Relaxed structures from a DFT study of TiSi2 (Fddd); C54 structure, axes b < a < c, in shear on (001) along [010]

They can include metastable forms, forms that only their symmetry keeps from distorting, and reference structures, such as a clean host or a free molecule. Many lattices were held, and may come from another functional.

The crystal (TiSi2), relaxed in r2SCAN with its shear strain held at 1.4% and its other strains free:
{"group": "C2/c", "cell": {"a": 4.781, "b": 8.235, "c": 4.854, "beta": 118.7}, "sites": [["Si", "4e", 0, 0.039, 0.75], ["Si", "4e", 0, 0.2862, 0.25], ["Ti", "4e", 0, 0.3765, 0.75]]}

The crystal (TiSi2), relaxed in r2SCAN with its shear strain held at 3.5% and its other strains free:
{"group": "C2/c", "cell": {"a": 4.78, "b": 8.234, "c": 4.812, "beta": 117.76}, "sites": [["Si", "4e", 0, 0.0411, 0.75], ["Si", "4e", 0, 0.284, 0.25], ["Ti", "4e", 0, 0.3789, 0.75]]}

The crystal (TiSi2), relaxed in r2SCAN with its shear strain held at 7% and its other strains free:
{"group": "C2/c", "cell": {"a": 4.778, "b": 8.234, "c": 4.748, "beta": 116.13}, "sites": [["Si", "4e", 0, 0.0444, 0.75], ["Si", "4e", 0, 0.2805, 0.25], ["Ti", "4e", 0, 0.3828, 0.75]]}

The crystal (TiSi2), relaxed in r2SCAN with its shear strain held at 10.5% and its other strains free:
{"group": "C2/c", "cell": {"a": 4.772, "b": 8.237, "c": 4.69, "beta": 114.42}, "sites": [["Si", "4e", 0, 0.0474, 0.75], ["Si", "4e", 0, 0.2774, 0.25], ["Ti", "4e", 0, 0.3859, 0.75]]}

The crystal (TiSi2), relaxed in r2SCAN with its shear strain held at 14% and its other strains free:
{"group": "C2/c", "cell": {"a": 4.762, "b": 8.237, "c": 4.641, "beta": 112.62}, "sites": [["Si", "4e", 0, 0.0506, 0.75], ["Si", "4e", 0, 0.2747, 0.25], ["Ti", "4e", 0, 0.3887, 0.75]]}

The crystal (TiSi2), relaxed in r2SCAN with its shear strain held at 17.5% and its other strains free:
{"group": "C2/c", "cell": {"a": 4.75, "b": 8.243, "c": 4.6, "beta": 110.75}, "sites": [["Si", "4e", 0, 0.0538, 0.75], ["Si", "4e", 0, 0.2724, 0.25], ["Ti", "4e", 0, 0.3915, 0.75]]}

The crystal (TiSi2), relaxed in r2SCAN with its shear strain held at 21% and its other strains free:
{"group": "C2/c", "cell": {"a": 4.737, "b": 8.251, "c": 4.567, "beta": 108.84}, "sites": [["Si", "4e", 0, 0.0569, 0.75], ["Si", "4e", 0, 0.2703, 0.25], ["Ti", "4e", 0, 0.3945, 0.75]]}

The crystal (TiSi2), relaxed in r2SCAN with its shear strain held at 28% and its other strains free:
{"group": "C2/c", "cell": {"a": 4.694, "b": 8.24, "c": 4.547, "beta": 104.72}, "sites": [["Si", "4e", 0, 0.0634, 0.75], ["Si", "4e", 0, 0.2671, 0.25], ["Ti", "4e", 0, 0.3984, 0.75]]}

The crystal (TiSi2), relaxed in r2SCAN with its shear strain held at 24.5% and its other strains free:
{"group": "C2/c", "cell": {"a": 4.721, "b": 8.245, "c": 4.553, "beta": 106.82}, "sites": [["Si", "4e", 0, 0.0595, 0.75], ["Si", "4e", 0, 0.2686, 0.25], ["Ti", "4e", 0, 0.3964, 0.75]]}

The crystal (TiSi2), relaxed in PBEsol with its shear strain held at 1.4% and its other strains free:
{"group": "C2/c", "cell": {"a": 4.764, "b": 8.185, "c": 4.843, "beta": 118.65}, "sites": [["Si", "4e", 0, 0.0403, 0.75], ["Si", "4e", 0, 0.2873, 0.25], ["Ti", "4e", 0, 0.3766, 0.75]]}

The crystal (TiSi2), relaxed in PBEsol with its shear strain held at 3.5% and its other strains free:
{"group": "C2/c", "cell": {"a": 4.762, "b": 8.186, "c": 4.802, "beta": 117.7}, "sites": [["Si", "4e", 0, 0.0426, 0.75], ["Si", "4e", 0, 0.285, 0.25], ["Ti", "4e", 0, 0.379, 0.75]]}

The crystal (TiSi2), relaxed in PBEsol with its shear strain held at 7% and its other strains free:
{"group": "C2/c", "cell": {"a": 4.759, "b": 8.186, "c": 4.737, "beta": 116.07}, "sites": [["Si", "4e", 0, 0.046, 0.75], ["Si", "4e", 0, 0.2812, 0.25], ["Ti", "4e", 0, 0.3827, 0.75]]}

The crystal (TiSi2), relaxed in PBEsol with its shear strain held at 10.5% and its other strains free:
{"group": "C2/c", "cell": {"a": 4.753, "b": 8.189, "c": 4.68, "beta": 114.36}, "sites": [["Si", "4e", 0, 0.0493, 0.75], ["Si", "4e", 0, 0.2779, 0.25], ["Ti", "4e", 0, 0.3861, 0.75]]}

The crystal (TiSi2), relaxed in PBEsol with its shear strain held at 14% and its other strains free:
{"group": "C2/c", "cell": {"a": 4.744, "b": 8.195, "c": 4.63, "beta": 112.57}, "sites": [["Si", "4e", 0, 0.0526, 0.75], ["Si", "4e", 0, 0.2751, 0.25], ["Ti", "4e", 0, 0.3892, 0.75]]}

The crystal (TiSi2), relaxed in PBEsol with its shear strain held at 17.5% and its other strains free:
{"group": "C2/c", "cell": {"a": 4.732, "b": 8.205, "c": 4.588, "beta": 110.7}, "sites": [["Si", "4e", 0, 0.0558, 0.75], ["Si", "4e", 0, 0.2727, 0.25], ["Ti", "4e", 0, 0.392, 0.75]]}

The crystal (TiSi2), relaxed in PBEsol with its shear strain held at 21% and its other strains free:
{"group": "C2/c", "cell": {"a": 4.72, "b": 8.21, "c": 4.558, "beta": 108.78}, "sites": [["Si", "4e", 0, 0.0586, 0.75], ["Si", "4e", 0, 0.2703, 0.25], ["Ti", "4e", 0, 0.3947, 0.75]]}

The crystal (TiSi2), relaxed in PBEsol with its shear strain held at 28% and its other strains free:
{"group": "C2/c", "cell": {"a": 4.666, "b": 8.218, "c": 4.534, "beta": 104.61}, "sites": [["Si", "4e", 0, 0.0659, 0.75], ["Si", "4e", 0, 0.2665, 0.25], ["Ti", "4e", 0, 0.3994, 0.75]]}

The crystal (TiSi2), relaxed in PBEsol with its shear strain held at 26.25% and its other strains free:
{"group": "C2/c", "cell": {"a": 4.688, "b": 8.214, "c": 4.536, "beta": 105.72}, "sites": [["Si", "4e", 0, 0.0629, 0.75], ["Si", "4e", 0, 0.2675, 0.25], ["Ti", "4e", 0, 0.3981, 0.75]]}

The crystal (TiSi2), relaxed in PBEsol with its shear strain held at 24.5% and its other strains free:
{"group": "C2/c", "cell": {"a": 4.7, "b": 8.213, "c": 4.541, "beta": 106.75}, "sites": [["Si", "4e", 0, 0.0614, 0.75], ["Si", "4e", 0, 0.2684, 0.25], ["Ti", "4e", 0, 0.397, 0.75]]}

The crystal (TiSi2), relaxed in RPBE with its shear strain held at 1.4% and its other strains free:
{"group": "C2/c", "cell": {"a": 4.833, "b": 8.318, "c": 4.904, "beta": 118.72}, "sites": [["Si", "4e", 0, 0.039, 0.75], ["Si", "4e", 0, 0.2862, 0.25], ["Ti", "4e", 0, 0.3765, 0.75]]}

The crystal (TiSi2), relaxed in RPBE with its shear strain held at 3.5% and its other strains free:
{"group": "C2/c", "cell": {"a": 4.832, "b": 8.318, "c": 4.863, "beta": 117.77}, "sites": [["Si", "4e", 0, 0.0411, 0.75], ["Si", "4e", 0, 0.2841, 0.25], ["Ti", "4e", 0, 0.3789, 0.75]]}

The crystal (TiSi2), relaxed in RPBE with its shear strain held at 7% and its other strains free:
{"group": "C2/c", "cell": {"a": 4.83, "b": 8.32, "c": 4.798, "beta": 116.14}, "sites": [["Si", "4e", 0, 0.0443, 0.75], ["Si", "4e", 0, 0.2807, 0.25], ["Ti", "4e", 0, 0.3826, 0.75]]}

The crystal (TiSi2), relaxed in RPBE with its shear strain held at 10.5% and its other strains free:
{"group": "C2/c", "cell": {"a": 4.824, "b": 8.322, "c": 4.74, "beta": 114.43}, "sites": [["Si", "4e", 0, 0.0474, 0.75], ["Si", "4e", 0, 0.2775, 0.25], ["Ti", "4e", 0, 0.3858, 0.75]]}

The crystal (TiSi2), relaxed in RPBE with its shear strain held at 14% and its other strains free:
{"group": "C2/c", "cell": {"a": 4.815, "b": 8.326, "c": 4.692, "beta": 112.63}, "sites": [["Si", "4e", 0, 0.0504, 0.75], ["Si", "4e", 0, 0.2749, 0.25], ["Ti", "4e", 0, 0.3886, 0.75]]}

The crystal (TiSi2), relaxed in RPBE with its shear strain held at 17.5% and its other strains free:
{"group": "C2/c", "cell": {"a": 4.805, "b": 8.333, "c": 4.651, "beta": 110.78}, "sites": [["Si", "4e", 0, 0.0536, 0.75], ["Si", "4e", 0, 0.2726, 0.25], ["Ti", "4e", 0, 0.3916, 0.75]]}

The crystal (TiSi2), relaxed in RPBE with its shear strain held at 21% and its other strains free:
{"group": "C2/c", "cell": {"a": 4.795, "b": 8.34, "c": 4.62, "beta": 108.87}, "sites": [["Si", "4e", 0, 0.0567, 0.75], ["Si", "4e", 0, 0.2708, 0.25], ["Ti", "4e", 0, 0.3943, 0.75]]}

The crystal (TiSi2), relaxed in RPBE with its shear strain held at 28% and its other strains free:
{"group": "C2/c", "cell": {"a": 4.753, "b": 8.328, "c": 4.608, "beta": 104.74}, "sites": [["Si", "4e", 0, 0.0629, 0.75], ["Si", "4e", 0, 0.2675, 0.25], ["Ti", "4e", 0, 0.398, 0.75]]}

The crystal (TiSi2), relaxed in RPBE with its shear strain held at 24.5% and its other strains free:
{"group": "C2/c", "cell": {"a": 4.779, "b": 8.332, "c": 4.61, "beta": 106.84}, "sites": [["Si", "4e", 0, 0.059, 0.75], ["Si", "4e", 0, 0.2691, 0.25], ["Ti", "4e", 0, 0.3961, 0.75]]}
